Relaxed structures: MgTiO3

In MgTiO3, a fraction x of the Ti atoms was replaced by Zr. Every composition used one cell of 10 atoms with 2 of these sites, and the atoms and the lattice relaxed.

MgTiO3 (R3c), relaxed in HSE06 (VASP):
{"group": "R3c", "cell": {"a": 5.059, "c": 13.702}, "sites": [["Mg", "6a", 0, 0, 0.0003], ["O", "18b", 0.0439, 0.3461, 0.2745], ["Ti", "6a", 0, 0, 0.2145]]}

MgTiO3 (R3c), relaxed in SG4 (VASP):
{"group": "R3c", "cell": {"a": 5.067, "c": 13.694}, "sites": [["Mg", "6a", 0, 0, 0.4998], ["O", "18b", 0.0136, 0.3772, 0.0588], ["Ti", "6a", 0, 0, 0.2854]]}

MgTiO3 (R3c), relaxed in AM05 (Quantum ESPRESSO):
{"group": "R3c", "cell": {"a": 5.082, "c": 13.75}, "sites": [["Mg", "6a", 0, 0, 0.4999], ["O", "18b", 0.0125, 0.3779, 0.0588], ["Ti", "6a", 0, 0, 0.2852]]}

Mg2ZrTiO6 (R3), relaxed in HSE06 (VASP):
{"group": "R3", "cell": {"a": 5.168, "c": 13.962}, "sites": [["Mg", "3a", 0, 0, 0.0012], ["Mg", "3a", 0, 0, 0.501], ["O", "9b", 0.0356, 0.6943, 0.7728], ["O", "9b", 0.0417, 0.3683, 0.2766], ["Ti", "3a", 0, 0, 0.7119], ["Zr", "3a", 0, 0, 0.2145]]}

Mg2ZrTiO6 (R3), relaxed in PBEsol (GPAW):
{"group": "R3", "cell": {"a": 5.177, "c": 13.95}, "sites": [["Mg", "3a", 0, 0, 0.4992], ["Mg", "3a", 0, 0, 0.999], ["O", "9b", 0.0082, 0.2994, 0.3903], ["O", "9b", 0.0093, 0.639, 0.5603], ["Ti", "3a", 0, 0, 0.2878], ["Zr", "3a", 0, 0, 0.7852]]}

Mg2ZrTiO6 (R3), relaxed in SG4 (VASP):
{"group": "R3", "cell": {"a": 5.173, "c": 13.941}, "sites": [["Mg", "3a", 0, 0, 0.4989], ["Mg", "3a", 0, 0, 0.9988], ["O", "9b", 0.0057, 0.2977, 0.3904], ["O", "9b", 0.0091, 0.6398, 0.5606], ["Ti", "3a", 0, 0, 0.2876], ["Zr", "3a", 0, 0, 0.7849]]}

Mg2ZrTiO6 (R3), relaxed in AM05 (Quantum ESPRESSO):
{"group": "R3", "cell": {"a": 5.188, "c": 14.004}, "sites": [["Mg", "3a", 0, 0, 0.4989], ["Mg", "3a", 0, 0, 0.9991], ["O", "9b", 0.0078, 0.6378, 0.5606], ["O", "9b", 0.008, 0.2992, 0.3903], ["Ti", "3a", 0, 0, 0.2875], ["Zr", "3a", 0, 0, 0.7851]]}

MgZrO3 (R3c), relaxed in HSE06 (VASP):
{"group": "R3c", "cell": {"a": 5.279, "c": 14.224}, "sites": [["Mg", "6a", 0, 0, 0.0015], ["O", "18b", 0.0336, 0.3635, 0.2746], ["Zr", "6a", 0, 0, 0.213]]}

MgZrO3 (R3c), relaxed in SG4 (VASP):
{"group": "R3c", "cell": {"a": 5.279, "c": 14.172}, "sites": [["Mg", "6a", 0, 0, 0.4984], ["O", "18b", 0.0024, 0.302, 0.3923], ["Zr", "6a", 0, 0, 0.2862]]}
